Relaxed crystal structures

PbSiF6 (R-3m), relaxed in PBE:
{"group": "R-3m", "cell": {"a": 7.222, "c": 6.8}, "sites": [["Si", "3a", 0, 0, 0], ["Pb", "3b", 0, 0, 0.5], ["F", "18h", 0.1104, 0.2208, 0.1495]]}

PbThF6 (P-6m2), relaxed in PBE:
{"group": "P-6m2", "cell": {"a": 4.217, "c": 7.654}, "sites": [["Th", "1c", "1/3", "2/3", 0], ["Pb", "1f", "2/3", "1/3", 0.5], ["F", "1a", 0, 0, 0], ["F", "1b", 0, 0, 0.5], ["F", "2h", "1/3", "2/3", 0.2872], ["F", "2i", "2/3", "1/3", 0.1516]]}

PbBeF4 (P3221), relaxed in PBE:
{"group": "P3_221", "cell": {"a": 7.336, "c": 6.691}, "sites": [["Pb", "3a", 0.4766, 0, "2/3"], ["Be", "3b", 0.4515, 0, "1/6"], ["F", "6c", 0.407, 0.1492, 0.0333], ["F", "6c", 0.5095, 0.8738, 0.0148]]}

PbSiF6 (P312), relaxed in PBE:
{"group": "P312", "cell": {"a": 5.357, "c": 4.994}, "sites": [["Si", "1a", 0, 0, 0], ["Pb", "1d", "1/3", "2/3", 0.5], ["F", "6l", 0.262, 0.0008, 0.1987]]}

PbSiF6 (F-43m), relaxed in PBE:
{"group": "F-43m", "cell": {"a": 7.824}, "sites": [["Si", "4a", 0, 0, 0], ["Pb", "4c", 0.25, 0.25, 0.25], ["F", "24f", 0.2189, 0, 0]]}

PbSiF6 (I-4), relaxed in PBE:
{"group": "I-4", "cell": {"a": 5.512, "c": 8.173}, "sites": [["Si", "2a", 0, 0, 0], ["Pb", "2c", 0, 0.5, 0.25], ["F", "4e", 0, 0, 0.2105], ["F", "8g", 0.1683, 0.2609, 0.0021]]}

PbSiF6 (R3), relaxed in PBE:
{"group": "R3", "cell": {"a": 5.859, "c": 12.795}, "sites": [["Si", "3a", 0, 0, 0], ["Pb", "3a", 0, 0, 0.2618], ["F", "9b", 0.0678, 0.265, 0.0789], ["F", "9b", 0.9393, 0.7356, 0.9243]]}
